Relaxed structures from a DFT study of gaseous Ir(C2H4)(CO); name: carbonyl(ethylene)iridium

They can include metastable forms and fragments. An ion may have rearranged or come apart. Learned potentials proposed many of the starting structures.

The neutral form of Ir(C2H4)(CO) (3 C, 4 H, 1 Ir and 1 O atoms, doublet), relaxed in ωB97X-D3(BJ):
9
pbc="F F F"
Ir -0.725 -0.461 -0.354
C 0.921 0.409 0.774
C 0.879 1.03 -0.459
H 1.616 -0.401 0.973
H 0.478 0.872 1.652
H 0.409 2.002 -0.575
H 1.551 0.725 -1.256
C -2.139 -1.708 -0.379
O -2.991 -2.468 -0.376

The cation of Ir(C2H4)(CO) (3 C, 4 H, 1 Ir and 1 O atoms, charge +1, singlet), relaxed in ωB97X-D3(BJ):
9
pbc="F F F"
Ir 0.406 -1.407 -0.108
C 0.759 0.62 -0.382
C 0.279 0.379 0.942
H 0.127 1.095 -1.124
H 1.827 0.751 -0.557
H 0.981 0.326 1.773
H -0.727 0.667 1.229
C -1.294 -1.276 -0.703
O -2.358 -1.154 -1.069

The anion of Ir(C2H4)(CO) (3 C, 4 H, 1 Ir and 1 O atoms, charge -1, singlet), relaxed in ωB97X-D3(BJ):
9
pbc="F F F"
Ir -0.822 -0.216 -0.784
C 0.614 0.157 0.59
C 0.843 1.096 -0.5
H 1.315 -0.669 0.73
H 0.229 0.536 1.54
H 0.618 2.15 -0.333
H 1.709 0.94 -1.145
C -1.939 -1.558 -0.283
O -2.565 -2.436 0.185
